Relaxed structures from a DFT study of the reaction NH3* → NH2* + H* on Ru(0001) precovered with 9.8 CH per nm²

They can include metastable forms and reference structures, such as a clean host or a free molecule. Learned potentials proposed many of the starting structures, and made any amorphous part.

A slab (C10H10Ru64), relaxed in rev-vdW-DF2 with the first 32 atoms held:
84
Lattice="10.8425 0 0 -5.4212 9.3898 0 0 0 22.5" pbc="T T F"
Ru 0 1.565 6
Ru 2.711 1.565 6
Ru 5.421 1.565 6
Ru 8.132 1.565 6
Ru -1.355 3.912 6
Ru 1.355 3.912 6
Ru 4.066 3.912 6
Ru 6.777 3.912 6
Ru -2.711 6.26 6
Ru 0 6.26 6
Ru 2.711 6.26 6
Ru 5.421 6.26 6
Ru -4.066 8.607 6
Ru -1.355 8.607 6
Ru 1.355 8.607 6
Ru 4.066 8.607 6
Ru 1.355 0.783 8.138
Ru 4.066 0.783 8.138
Ru 6.777 0.783 8.138
Ru 9.487 0.783 8.138
Ru 0 3.13 8.138
Ru 2.711 3.13 8.138
Ru 5.421 3.13 8.138
Ru 8.132 3.13 8.138
Ru -1.355 5.477 8.138
Ru 1.355 5.477 8.138
Ru 4.066 5.477 8.138
Ru 6.777 5.477 8.138
Ru -2.711 7.825 8.138
Ru 0 7.825 8.138
Ru 2.711 7.825 8.138
Ru 5.421 7.825 8.138
Ru 0.013 1.556 10.248
Ru 8.127 1.555 10.25
Ru 1.366 3.927 10.222
Ru 6.764 3.92 10.235
Ru 2.703 6.264 10.245
Ru 4.059 8.591 10.219
Ru 2.715 1.567 10.252
Ru 5.431 1.575 10.263
Ru -1.345 3.925 10.261
Ru 4.067 3.902 10.291
Ru -2.731 6.257 10.263
Ru 0.008 6.25 10.255
Ru 5.427 6.26 10.273
Ru -4.058 8.6 10.255
Ru -1.367 8.618 10.274
Ru 1.359 8.601 10.25
Ru -1.352 5.54 12.322
Ru -0.014 7.801 12.312
Ru 6.783 0.727 12.387
Ru 1.397 0.767 12.441
Ru 9.474 0.829 12.45
Ru -0.04 3.1 12.442
Ru 8.204 3.112 12.435
Ru -2.642 7.776 12.408
Ru 4.086 0.768 12.454
Ru 2.687 3.122 12.54
Ru 5.464 3.107 12.546
Ru 1.313 5.487 12.469
Ru 4.062 5.478 12.532
Ru 6.81 5.461 12.473
Ru 5.427 7.844 12.526
Ru 2.697 7.859 12.466
C 5.495 1.411 13.725
C 2.719 1.5 13.749
C 2.615 6.316 13.745
C -3.953 8.585 13.692
C -1.349 2.349 13.802
C 1.227 3.934 13.751
C 4.083 3.897 13.791
C 6.925 3.912 13.756
C 5.478 6.25 13.763
C 4.003 8.702 13.753
H 5.543 1.383 14.823
H 2.745 1.457 14.848
H 2.646 6.298 14.845
H -3.82 8.551 14.785
H -1.352 2.353 14.901
H 1.239 3.932 14.852
H 4.08 3.898 14.891
H 6.924 3.904 14.856
H 5.499 6.221 14.862
H 4.011 8.679 14.853
